Relaxed structures from a DFT study of Pb on Si's site at the Frank partial of interstitial type in Si (Fd-3m)

They can include metastable forms and reference structures, such as a clean host or a free molecule. Learned potentials proposed many of the starting structures, and made any amorphous part.

The defect in the dipole's cell (PbSi623, charge +2), relaxed in r2SCAN:
624
Lattice="20.0514 -20.3168 -0.0005 20.2121 20.3168 -0.0013 0 0 15.3992" pbc="T T T"
Si 25.358 -12.388 0.023
Si 18.644 -9.756 0.019
Si 14.113 -9.164 0.004
Si 20.892 -9.008 0.039
Si 14.13 -6.772 0.042
Si 25.557 6.786 0.037
Si 18.796 9.015 0.036
Si 25.576 9.178 0
Si 21.045 9.766 0.015
Si 14.335 12.39 0.018
Si 25.368 -10.044 0.058
Si 27.657 -9.519 0.099
Si 27.648 -7.135 0.113
Si 20.914 -6.658 0.077
Si 29.916 -6.549 0.12
Si 23.192 -5.973 0.097
Si 16.364 -5.899 0.066
Si 23.232 -3.597 0.134
Si 16.377 -3.519 0.115
Si 11.797 -2.817 0.119
Si 18.654 -2.739 0.124
Si 21.03 2.748 0.122
Si 27.89 2.819 0.107
Si 23.307 3.529 0.11
Si 16.448 3.601 0.135
Si 23.323 5.91 0.061
Si 16.492 5.976 0.096
Si 9.772 6.562 0.13
Si 18.771 6.665 0.074
Si 12.04 7.14 0.115
Si 12.034 9.524 0.098
Si 14.322 10.047 0.055
Si 29.934 -4.144 0.162
Si 25.518 -2.892 0.158
Si 18.702 -0.368 0.185
Si 20.977 0.376 0.183
Si 14.161 2.894 0.164
Si 9.757 4.163 0.177
Si 25.481 -0.471 0.272
Si 14.171 0.473 0.274
Si 11.911 -0.298 0.423
Si 27.74 0.293 0.399
Si 8.306 -1.345 1.474
Si 6.019 -1.137 1.602
Si 33.746 1.149 1.638
Si 33.789 -1.117 1.705
Si 5.962 1.126 1.667
Si 31.491 1.475 1.665
Si 3.853 1.962 1.745
Si 37.819 1.983 1.732
Si 22.095 18.347 1.737
Si 19.755 -19.145 1.755
Si 17.561 -15.992 1.838
Si 6.383 -4.772 1.84
Si 8.501 -3.642 1.839
Si 35.891 -1.955 1.768
Si 33.328 4.818 1.849
Si 22.131 16.005 1.835
Si 19.946 19.159 1.754
Si 24.117 -16.054 1.874
Si 19.757 -15.199 1.857
Si 13.09 -13.18 1.873
Si 26.44 -13.246 1.947
Si 19.752 -12.868 1.899
Si 15.271 -12.218 1.891
Si 21.987 -12.139 1.922
Si 15.274 -9.864 1.927
Si 10.805 -9.576 1.89
Si 17.5 -9.012 1.947
Si 10.854 -7.197 1.888
Si 33.341 -4.766 1.912
Si 35.634 -4.254 1.871
Si 31.197 3.748 1.874
Si 6.364 4.744 1.903
Si 28.836 7.21 1.881
Si 22.191 9.027 1.943
Si 28.884 9.59 1.887
Si 24.419 9.885 1.921
Si 17.705 12.148 1.917
Si 24.428 12.242 1.885
Si 19.94 12.878 1.895
Si 26.61 13.219 1.864
Si 19.937 15.21 1.853
Si 28.736 -10.438 2.028
Si 22.006 -9.804 1.961
Si 24.283 -9.178 1.985
Si 30.997 -7.489 2.032
Si 24.303 -6.815 2.018
Si 17.515 -6.652 1.988
Si 26.585 -6.197 2.041
Si 12.974 -6.034 1.97
Si 19.775 -5.88 2.005
Si 12.964 -3.597 2.034
Si 19.806 -3.517 2.045
Si 15.223 -2.738 2.047
Si 24.461 2.748 2.042
Si 19.877 3.526 2.043
Si 26.723 3.605 2.023
Si 19.911 5.89 2.002
Si 26.716 6.045 1.963
Si 13.105 6.206 2.044
Si 22.173 6.665 1.982
Si 15.387 6.822 2.018
Si 8.695 7.498 2.04
Si 15.408 9.184 1.983
Si 17.684 9.813 1.958
Si 10.953 10.445 2.025
Si 13.259 13.232 1.953
Si 26.621 -3.789 2.073
Si 28.903 -3.142 2.125
Si 22.092 -2.788 2.062
Si 22.108 -0.412 2.119
Si 17.564 0.42 2.118
Si 17.59 2.796 2.063
Si 10.789 3.156 2.135
Si 13.069 3.8 2.08
Si 15.298 -0.342 2.172
Si 24.369 0.353 2.172
Si 28.813 -0.703 2.408
Si 10.877 0.719 2.42
Si 8.83 -0.074 3.337
Si 30.86 0.075 3.375
Si 5.041 -1.928 3.549
Si 32.544 -1.589 3.597
Si 7.162 1.595 3.586
Si 34.706 1.944 3.578
Si 20.768 -18.338 3.684
Si 2.886 -1.158 3.652
Si 36.879 -1.144 3.685
Si 2.854 1.157 3.67
Si 36.852 1.171 3.669
Si 18.959 18.345 3.695
Si 20.832 -15.995 3.778
Si 23.049 -15.256 3.802
Si 16.475 -15.223 3.772
Si 16.433 -12.901 3.812
Si 23.076 -12.941 3.844
Si 18.645 -12.094 3.829
Si 11.951 -10.227 3.819
Si 9.705 -6.544 3.802
Si 5.181 -4.218 3.755
Si 9.727 -4.153 3.787
Si 32.253 -3.878 3.818
Si 7.441 3.884 3.824
Si 29.949 4.201 3.809
Si 34.521 4.234 3.762
Si 29.975 6.582 3.811
Si 32.119 7.727 3.8
Si 25.577 9.178 3.848
Si 27.737 10.247 3.813
Si 21.05 12.107 3.824
Si 27.783 12.612 3.793
Si 16.618 12.949 3.841
Si 23.262 12.916 3.806
Si 23.225 15.238 3.766
Si 16.648 15.263 3.798
Si 18.867 16.003 3.777
Si 25.358 -12.387 3.872
Si 25.37 -10.042 3.908
Si 18.647 -9.754 3.869
Si 27.657 -9.516 3.948
Si 14.113 -9.162 3.855
Si 20.895 -9.005 3.889
Si 14.13 -6.771 3.893
Si 20.918 -6.655 3.926
Si 23.197 -5.968 3.945
Si 16.363 -5.898 3.916
Si 23.324 5.91 3.911
Si 16.492 5.976 3.946
Si 18.77 6.665 3.924
Si 25.558 6.785 3.885
Si 18.796 9.016 3.885
Si 12.034 9.524 3.947
Si 21.044 9.766 3.864
Si 14.323 10.042 3.909
Si 14.339 12.383 3.877
Si 27.651 -7.132 3.962
Si 29.918 -6.554 3.972
Si 29.936 -4.154 4.015
Si 23.239 -3.592 3.983
Si 16.376 -3.519 3.966
Si 25.526 -2.883 4.006
Si 11.796 -2.816 3.969
Si 18.653 -2.739 3.974
Si 18.699 -0.368 4.037
Si 20.973 0.377 4.036
Si 21.029 2.748 3.971
Si 27.89 2.835 3.961
Si 14.161 2.893 4.013
Si 23.307 3.53 3.96
Si 16.447 3.601 3.985
Si 9.757 4.162 4.027
Si 9.773 6.561 3.98
Si 12.039 7.14 3.965
Si 25.512 -0.461 4.115
Si 14.17 0.473 4.123
Si 11.91 -0.298 4.272
Si 27.773 0.312 4.258
Si 8.306 -1.344 5.323
Si 31.398 1.358 5.334
Si 6.02 -1.137 5.451
Si 33.747 -1.113 5.521
Si 5.962 1.126 5.517
Si 33.688 1.15 5.461
Si 19.773 -19.146 5.615
Si 35.856 -1.952 5.597
Si 3.853 1.962 5.594
Si 37.843 1.986 5.599
Si 22.105 18.345 5.593
Si 19.96 19.158 5.613
Si 24.118 -16.053 5.724
Si 17.569 -15.99 5.692
Si 19.762 -15.196 5.709
Si 13.08 -13.204 5.719
Si 15.263 -12.229 5.739
Si 10.804 -9.572 5.743
Si 10.853 -7.194 5.739
Si 6.383 -4.771 5.688
Si 33.332 -4.737 5.746
Si 35.63 -4.253 5.719
Si 8.502 -3.641 5.688
Si 31.19 3.657 5.69
Si 33.31 4.786 5.691
Si 28.827 7.227 5.742
Si 28.88 9.603 5.743
Si 24.428 12.242 5.734
Si 19.942 12.876 5.747
Si 26.61 13.22 5.712
Si 19.939 15.207 5.706
Si 22.134 16.003 5.687
Si 26.44 -13.245 5.797
Si 19.755 -12.866 5.75
Si 21.989 -12.137 5.771
Si 15.27 -9.872 5.776
Si 22.007 -9.803 5.811
Si 24.283 -9.177 5.834
Si 17.498 -9.016 5.797
Si 17.514 -6.655 5.837
Si 12.973 -6.032 5.82
Si 6.364 4.744 5.752
Si 26.712 6.051 5.816
Si 22.172 6.666 5.831
Si 22.191 9.027 5.792
Si 15.409 9.182 5.835
Si 17.685 9.812 5.809
Si 24.418 9.885 5.769
Si 17.707 12.147 5.769
Si 13.253 13.253 5.793
Si 28.737 -10.436 5.876
Si 30.998 -7.49 5.883
Si 24.303 -6.814 5.867
Si 26.585 -6.197 5.889
Si 19.776 -5.88 5.854
Si 26.619 -3.789 5.921
Si 12.963 -3.597 5.884
Si 19.806 -3.517 5.894
Si 22.094 -2.787 5.91
Si 15.222 -2.738 5.897
Si 24.461 2.75 5.891
Si 17.589 2.795 5.912
Si 19.876 3.527 5.892
Si 26.72 3.613 5.876
Si 13.069 3.799 5.929
Si 19.911 5.89 5.851
Si 13.105 6.206 5.893
Si 15.387 6.82 5.869
Si 8.695 7.499 5.889
Si 10.955 10.445 5.875
Si 28.9 -3.145 5.972
Si 22.116 -0.411 5.964
Si 15.295 -0.342 6.022
Si 17.559 0.42 5.967
Si 24.383 0.353 6.012
Si 10.789 3.155 5.985
Si 28.812 -0.706 6.255
Si 10.877 0.719 6.27
Si 8.83 -0.074 7.187
Si 30.865 0.077 7.176
Si 5.05 -1.93 7.401
Si 32.541 -1.587 7.439
Si 7.162 1.595 7.436
Si 34.666 1.941 7.406
Si 20.781 -18.336 7.54
Si 2.897 -1.159 7.505
Si 36.85 -1.145 7.519
Si 2.864 1.156 7.524
Si 36.82 1.171 7.503
Si 18.938 18.347 7.537
Si 20.836 -15.995 7.629
Si 16.469 -15.225 7.62
Si 5.184 -4.221 7.606
Si 9.726 -4.151 7.637
Si 29.962 4.172 7.635
Si 34.513 4.231 7.607
Si 29.982 6.563 7.648
Si 32.119 7.72 7.646
Si 27.779 12.62 7.644
Si 23.228 15.237 7.616
Si 16.645 15.265 7.646
Si 18.863 16.005 7.625
Si 23.053 -15.255 7.652
Si 16.429 -12.903 7.661
Si 23.078 -12.941 7.694
Si 25.359 -12.387 7.722
Si 18.642 -12.096 7.678
Si 11.952 -10.232 7.667
Si 18.645 -9.755 7.718
Si 14.112 -9.165 7.704
Si 20.893 -9.007 7.738
Si 14.13 -6.773 7.741
Si 9.704 -6.541 7.652
Si 32.251 -3.876 7.666
Si 7.441 3.884 7.674
Si 25.552 6.79 7.735
Si 18.797 9.015 7.736
Si 25.574 9.182 7.699
Si 21.045 9.765 7.714
Si 27.73 10.258 7.665
Si 21.052 12.105 7.674
Si 14.335 12.394 7.719
Si 23.264 12.915 7.656
Si 16.616 12.951 7.69
Si 25.37 -10.042 7.757
Si 27.657 -9.517 7.797
Si 27.65 -7.133 7.811
Si 20.916 -6.656 7.776
Si 29.917 -6.554 7.821
Si 23.195 -5.969 7.794
Si 16.363 -5.899 7.765
Si 23.236 -3.594 7.831
Si 16.375 -3.52 7.814
Si 11.796 -2.815 7.819
Si 18.652 -2.74 7.822
Si 21.027 2.749 7.82
Si 27.89 2.833 7.809
Si 23.304 3.532 7.807
Si 16.448 3.6 7.835
Si 23.32 5.912 7.76
Si 16.493 5.974 7.796
Si 9.773 6.561 7.829
Si 18.771 6.664 7.774
Si 12.04 7.14 7.815
Si 12.034 9.523 7.796
Si 14.321 10.049 7.756
Si 29.934 -4.154 7.861
Si 25.522 -2.885 7.854
Si 18.697 -0.368 7.882
Si 20.97 0.377 7.877
Si 14.161 2.893 7.864
Si 9.757 4.162 7.876
Si 25.509 -0.463 7.961
Si 14.17 0.473 7.974
Si 11.911 -0.298 8.123
Si 27.77 0.312 8.099
Si 31.398 1.364 9.134
Si 8.309 -1.344 9.175
Si 6.022 -1.137 9.304
Si 33.686 1.151 9.31
Si 35.85 -1.952 9.445
Si 33.739 -1.112 9.369
Si 5.966 1.126 9.369
Si 3.858 1.963 9.448
Si 37.828 1.985 9.432
Si 22.1 18.344 9.436
Si 19.762 -19.147 9.457
Si 17.566 -15.992 9.537
Si 6.384 -4.771 9.542
Si 8.502 -3.641 9.54
Si 31.186 3.656 9.535
Si 33.307 4.784 9.539
Si 22.134 16.003 9.535
Si 19.953 19.157 9.451
Si 24.118 -16.053 9.575
Si 19.76 -15.198 9.557
Si 13.079 -13.206 9.569
Si 26.44 -13.245 9.646
Si 19.753 -12.867 9.599
Si 15.261 -12.23 9.588
Si 21.987 -12.139 9.621
Si 15.269 -9.873 9.625
Si 10.804 -9.573 9.588
Si 17.496 -9.017 9.646
Si 10.853 -7.194 9.586
Si 33.328 -4.736 9.595
Si 35.628 -4.252 9.568
Si 6.365 4.744 9.603
Si 28.827 7.224 9.575
Si 22.191 9.027 9.643
Si 28.88 9.6 9.585
Si 24.418 9.885 9.622
Si 17.706 12.147 9.616
Si 24.429 12.242 9.586
Si 19.941 12.877 9.595
Si 26.61 13.221 9.567
Si 13.252 13.253 9.642
Si 19.939 15.208 9.552
Si 28.736 -10.438 9.726
Si 22.005 -9.804 9.66
Si 24.282 -9.18 9.683
Si 30.997 -7.494 9.73
Si 24.3 -6.817 9.716
Si 17.512 -6.656 9.686
Si 26.582 -6.201 9.738
Si 12.974 -6.033 9.669
Si 19.773 -5.882 9.703
Si 12.964 -3.597 9.734
Si 19.803 -3.52 9.743
Si 15.223 -2.738 9.747
Si 24.456 2.749 9.738
Si 19.877 3.526 9.742
Si 26.715 3.615 9.719
Si 19.911 5.889 9.702
Si 26.71 6.052 9.661
Si 13.105 6.206 9.743
Si 22.172 6.666 9.683
Si 15.387 6.82 9.716
Si 8.695 7.498 9.739
Si 15.409 9.182 9.68
Si 17.685 9.812 9.657
Si 10.955 10.442 9.724
Si 26.614 -3.794 9.769
Si 28.894 -3.149 9.815
Si 22.089 -2.79 9.757
Si 22.101 -0.413 9.806
Si 17.564 0.42 9.817
Si 24.359 0.353 9.846
Si 17.59 2.795 9.762
Si 10.789 3.156 9.835
Si 13.069 3.799 9.78
Si 15.298 -0.342 9.871
Si 28.799 -0.707 10.089
Si 10.879 0.719 10.121
Si 8.833 -0.074 11.039
Si 30.862 0.083 10.974
Si 5.042 -1.928 11.25
Si 32.528 -1.588 11.286
Si 36.829 1.169 11.348
Si 7.165 1.595 11.287
Si 34.674 1.934 11.256
Si 20.769 -18.338 11.385
Si 2.887 -1.159 11.352
Si 36.864 -1.146 11.357
Si 2.855 1.156 11.371
Si 18.948 18.344 11.381
Si 20.831 -15.996 11.478
Si 23.049 -15.256 11.502
Si 16.47 -15.228 11.467
Si 16.428 -12.905 11.509
Si 23.075 -12.942 11.543
Si 18.641 -12.098 11.527
Si 11.951 -10.229 11.514
Si 9.706 -6.544 11.502
Si 5.181 -4.218 11.457
Si 9.727 -4.153 11.488
Si 32.244 -3.879 11.516
Si 7.442 3.885 11.524
Si 29.946 4.192 11.47
Si 34.514 4.226 11.452
Si 29.972 6.576 11.489
Si 32.116 7.724 11.493
Si 25.577 9.179 11.549
Si 27.737 10.247 11.515
Si 21.05 12.107 11.524
Si 27.783 12.612 11.495
Si 16.617 12.95 11.538
Si 23.262 12.916 11.507
Si 23.226 15.238 11.467
Si 16.646 15.265 11.494
Si 18.866 16.003 11.472
Si 25.357 -12.389 11.572
Si 25.367 -10.045 11.606
Si 18.643 -9.757 11.567
Si 27.655 -9.521 11.647
Si 14.112 -9.164 11.553
Si 20.891 -9.009 11.588
Si 14.13 -6.772 11.591
Si 20.913 -6.659 11.625
Si 23.191 -5.975 11.644
Si 16.364 -5.899 11.615
Si 23.323 5.91 11.611
Si 16.492 5.976 11.645
Si 18.771 6.665 11.624
Si 25.557 6.786 11.586
Si 18.796 9.015 11.586
Si 12.034 9.523 11.647
Si 21.044 9.766 11.565
Si 14.323 10.043 11.602
Si 14.338 12.384 11.561
Si 27.645 -7.139 11.66
Si 29.914 -6.563 11.668
Si 29.926 -4.166 11.701
Si 23.229 -3.599 11.68
Si 16.376 -3.519 11.665
Si 25.513 -2.894 11.701
Si 11.797 -2.816 11.669
Si 18.654 -2.74 11.673
Si 18.701 -0.368 11.735
Si 20.975 0.376 11.731
Si 21.029 2.748 11.671
Si 27.878 2.841 11.655
Si 14.161 2.893 11.713
Si 23.307 3.53 11.659
Si 16.448 3.601 11.685
Si 9.758 4.163 11.727
Si 9.772 6.562 11.679
Si 12.04 7.14 11.665
Si 25.468 -0.472 11.789
Si 14.172 0.473 11.824
Si 27.707 0.315 11.898
Si 11.912 -0.298 11.973
Si 31.418 1.458 12.84
Si 8.306 -1.345 13.024
Si 6.019 -1.137 13.152
Si 33.753 -1.123 13.204
Si 5.963 1.126 13.217
Si 33.671 1.142 13.152
Si 19.758 -19.147 13.308
Si 35.867 -1.952 13.28
Si 3.854 1.962 13.294
Si 37.823 1.982 13.286
Si 22.095 18.346 13.288
Si 19.947 19.158 13.303
Si 24.117 -16.053 13.424
Si 17.56 -15.994 13.389
Si 19.756 -15.201 13.408
Si 13.084 -13.189 13.415
Si 19.749 -12.87 13.449
Si 15.266 -12.222 13.437
Si 10.805 -9.576 13.44
Si 10.854 -7.196 13.437
Si 6.384 -4.772 13.39
Si 33.336 -4.76 13.43
Si 35.631 -4.252 13.414
Si 8.502 -3.642 13.389
Si 31.196 3.702 13.359
Si 33.317 4.807 13.38
Si 28.835 7.212 13.435
Si 28.884 9.591 13.44
Si 24.428 12.242 13.435
Si 19.94 12.878 13.446
Si 26.61 13.219 13.415
Si 19.937 15.21 13.404
Si 22.132 16.004 13.385
Si 26.439 -13.245 13.497
Si 21.984 -12.143 13.471
Si 15.272 -9.867 13.475
Si 22 -9.809 13.51
Si 24.276 -9.188 13.534
Si 17.499 -9.014 13.496
Si 17.514 -6.654 13.536
Si 12.974 -6.033 13.52
Si 6.364 4.744 13.453
Si 26.714 6.048 13.515
Si 22.173 6.665 13.532
Si 22.191 9.027 13.493
Si 15.408 9.184 13.532
Si 17.684 9.813 13.507
Si 24.419 9.884 13.471
Si 17.705 12.148 13.467
Si 13.256 13.235 13.482
Si 28.736 -10.437 13.576
Si 30.996 -7.491 13.581
Si 24.289 -6.828 13.567
Si 26.568 -6.221 13.589
Si 19.775 -5.881 13.554
Si 26.591 -3.821 13.619
Si 12.964 -3.597 13.584
Si 19.806 -3.518 13.594
Si 22.093 -2.789 13.61
Si 15.223 -2.738 13.597
Si 24.461 2.748 13.591
Si 17.59 2.796 13.612
Si 19.878 3.526 13.592
Si 26.719 3.611 13.577
Si 13.069 3.799 13.629
Si 19.912 5.889 13.552
Si 13.105 6.206 13.593
Si 15.387 6.822 13.567
Si 8.695 7.498 13.589
Si 10.954 10.444 13.575
Si 28.866 -3.189 13.653
Si 22.113 -0.413 13.663
Si 15.298 -0.342 13.722
Si 17.564 0.42 13.667
Si 24.378 0.351 13.709
Si 10.789 3.156 13.685
Si 28.574 -0.788 13.86
Si 10.878 0.719 13.971
Si 8.83 -0.074 14.887
Pb 30.814 0.073 14.934
Si 5.043 -1.929 15.099
Si 7.162 1.595 15.135
Si 34.647 1.951 15.097
Si 20.771 -18.339 15.234
Si 32.706 -1.723 15.17
Si 2.888 -1.158 15.201
Si 36.843 -1.144 15.216
Si 2.856 1.156 15.221
Si 36.804 1.173 15.197
Si 18.933 18.352 15.233
Si 20.832 -15.996 15.328
Si 16.465 -15.226 15.319
Si 5.181 -4.219 15.305
Si 9.727 -4.154 15.337
Si 29.975 4.151 15.335
Si 34.503 4.241 15.303
Si 29.989 6.55 15.347
Si 32.121 7.72 15.345
Si 27.782 12.613 15.344
Si 23.225 15.238 15.316
Si 16.644 15.266 15.344
Si 18.862 16.009 15.324
Si 23.05 -15.256 15.352
Si 16.428 -12.903 15.359
Si 23.075 -12.942 15.393
Si 18.641 -12.096 15.378
Si 11.952 -10.232 15.366
Si 9.705 -6.544 15.352
Si 32.267 -3.959 15.373
Si 7.442 3.885 15.374
Si 27.736 10.248 15.364
Si 21.05 12.106 15.374
Si 23.262 12.916 15.356
Si 16.616 12.951 15.388
